Relaxed surfaces of CuPt2 (P-3m1)

Miller indices refer to the conventional cell with roughly a = 2.7 Å, c = 6.6 Å. A slab's termination, or an adsorbate's site, needn't be the most stable one. Unless it was free, the lattice is the bulk crystal's, which may come from another functional.

A (0001) slab with H added as an adsorbate (Cu14HPt28), relaxed in r2SCAN with the first 21 atoms held:
43
Lattice="-1.3629 7.0821 0 -6.8147 2.3607 0 0 0 25.0414" pbc="T T F"
Pt -1.363 0.787 5.877
Pt -5.452 3.148 5.877
Pt -2.726 3.148 5.877
Pt -6.815 5.508 5.877
Pt -4.089 5.508 5.877
Pt -1.363 5.508 5.877
Pt -5.452 7.869 5.877
Cu 0 0 7.97
Cu -4.089 2.361 7.97
Cu -1.363 2.361 7.97
Cu -5.452 4.721 7.97
Cu -2.726 4.721 7.97
Cu -6.815 7.082 7.97
Cu -4.089 7.082 7.97
Pt -2.726 1.574 10.073
Pt -6.815 3.934 10.073
Pt -4.089 3.934 10.073
Pt -1.363 3.934 10.073
Pt -5.452 6.295 10.073
Pt -2.726 6.295 10.073
Pt -6.815 8.656 10.073
Pt -1.363 0.787 12.478
Pt -5.454 3.147 12.466
Pt -2.724 3.146 12.466
Pt -6.816 5.507 12.464
Pt -4.088 5.51 12.466
Pt -1.364 5.51 12.464
Pt -5.45 7.869 12.464
Cu -0.006 0.003 14.585
Cu -4.09 2.359 14.56
Cu -1.362 2.354 14.585
Cu -5.453 4.723 14.56
Cu -2.724 4.722 14.56
Cu -6.815 7.082 14.555
Cu -4.083 7.086 14.585
Pt -4.089 3.934 16.638
Pt -1.363 3.955 16.644
Pt -5.469 6.285 16.644
Pt -6.797 8.646 16.644
Pt -2.762 1.594 16.696
Pt -6.779 3.955 16.696
Pt -2.726 6.254 16.696
H -1.363 0.787 17.546

A (0001) slab with H added as an adsorbate (Cu14HPt28), relaxed in r2SCAN with the first 21 atoms held:
43
Lattice="-1.3629 7.0821 0 -6.8147 2.3607 0 0 0 25.0414" pbc="T T F"
Pt -1.363 0.787 5.877
Pt -5.452 3.148 5.877
Pt -2.726 3.148 5.877
Pt -6.815 5.508 5.877
Pt -4.089 5.508 5.877
Pt -1.363 5.508 5.877
Pt -5.452 7.869 5.877
Cu 0 0 7.97
Cu -4.089 2.361 7.97
Cu -1.363 2.361 7.97
Cu -5.452 4.721 7.97
Cu -2.726 4.721 7.97
Cu -6.815 7.082 7.97
Cu -4.089 7.082 7.97
Pt -2.726 1.574 10.073
Pt -6.815 3.934 10.073
Pt -4.089 3.934 10.073
Pt -1.363 3.934 10.073
Pt -5.452 6.295 10.073
Pt -2.726 6.295 10.073
Pt -6.815 8.656 10.073
Pt -1.361 0.786 12.471
Pt -5.454 3.146 12.471
Pt -2.726 3.148 12.461
Pt -6.815 5.508 12.465
Pt -4.089 5.508 12.465
Pt -1.363 5.51 12.471
Pt -5.452 7.869 12.465
Cu 0 0 14.598
Cu -4.093 2.359 14.564
Cu -1.359 2.358 14.564
Cu -5.456 4.719 14.567
Cu -2.725 4.726 14.564
Cu -6.815 7.088 14.567
Cu -4.084 7.08 14.567
Pt -2.743 1.583 16.643
Pt -4.072 3.944 16.643
Pt -1.363 3.915 16.643
Pt -5.452 6.295 16.643
Pt -6.817 3.974 16.701
Pt -2.759 6.274 16.701
Pt -6.78 8.638 16.701
H 0 0 17.561

A (0001) slab with H added as an adsorbate (Cu14HPt28), relaxed in r2SCAN with the first 21 atoms held:
43
Lattice="-1.3629 7.0821 0 -6.8147 2.3607 0 0 0 25.0414" pbc="T T F"
Pt -1.363 0.787 5.877
Pt -5.452 3.148 5.877
Pt -2.726 3.148 5.877
Pt -6.815 5.508 5.877
Pt -4.089 5.508 5.877
Pt -1.363 5.508 5.877
Pt -5.452 7.869 5.877
Cu 0 0 7.97
Cu -4.089 2.361 7.97
Cu -1.363 2.361 7.97
Cu -5.452 4.721 7.97
Cu -2.726 4.721 7.97
Cu -6.815 7.082 7.97
Cu -4.089 7.082 7.97
Pt -2.726 1.574 10.073
Pt -6.815 3.934 10.073
Pt -4.089 3.934 10.073
Pt -1.363 3.934 10.073
Pt -5.452 6.295 10.073
Pt -2.726 6.295 10.073
Pt -6.815 8.656 10.073
Pt -1.363 0.786 12.473
Pt -5.451 3.148 12.473
Pt -2.724 3.148 12.467
Pt -6.815 5.509 12.473
Pt -4.09 5.507 12.467
Pt -1.364 5.51 12.467
Pt -5.452 7.869 12.464
Cu -1.345 2.347 14.58
Cu -6.812 2.383 14.58
Cu -4.086 2.361 14.568
Cu -5.473 4.712 14.58
Cu -2.726 4.721 14.565
Cu -6.816 7.084 14.568
Cu -4.09 7.08 14.568
Pt -2.731 1.569 16.652
Pt -4.084 3.942 16.651
Pt -1.371 3.935 16.651
Pt -5.453 6.302 16.652
Pt -2.722 6.288 16.651
Pt -6.808 8.654 16.652
Pt -6.815 3.934 16.787
H -6.815 3.934 18.33

A (0001) slab with O2H added as an adsorbate (Cu14HO2Pt28), relaxed in r2SCAN with the first 21 atoms held:
45
Lattice="-1.3629 7.0821 0 -6.8147 2.3607 0 0 0 25.0414" pbc="T T F"
Pt -1.363 0.787 5.877
Pt -5.452 3.148 5.877
Pt -2.726 3.148 5.877
Pt -6.815 5.508 5.877
Pt -4.089 5.508 5.877
Pt -1.363 5.508 5.877
Pt -5.452 7.869 5.877
Cu 0 0 7.97
Cu -4.089 2.361 7.97
Cu -1.363 2.361 7.97
Cu -5.452 4.721 7.97
Cu -2.726 4.721 7.97
Cu -6.815 7.082 7.97
Cu -4.089 7.082 7.97
Pt -2.726 1.574 10.073
Pt -6.815 3.934 10.073
Pt -4.089 3.934 10.073
Pt -1.363 3.934 10.073
Pt -5.452 6.295 10.073
Pt -2.726 6.295 10.073
Pt -6.815 8.656 10.073
Pt -1.363 0.791 12.468
Pt -5.456 3.14 12.476
Pt -2.729 3.157 12.474
Pt -6.816 5.508 12.465
Pt -4.09 5.508 12.472
Pt -1.363 5.51 12.471
Pt -5.445 7.868 12.473
Cu -4.08 2.357 14.561
Cu -1.374 2.364 14.563
Cu -5.449 4.716 14.558
Cu -2.724 4.769 14.591
Cu -6.818 7.09 14.56
Cu -4.053 7.062 14.582
Cu -1.404 7.063 14.589
Pt -4.087 3.928 16.64
Pt -1.355 3.938 16.646
Pt -6.813 3.956 16.634
Pt -5.47 6.29 16.637
Pt -6.803 8.67 16.643
Pt -2.736 1.579 16.651
Pt -2.725 6.305 16.784
O -2.707 6.368 18.784
O -3.47 7.435 19.292
H -4.356 7.039 19.378
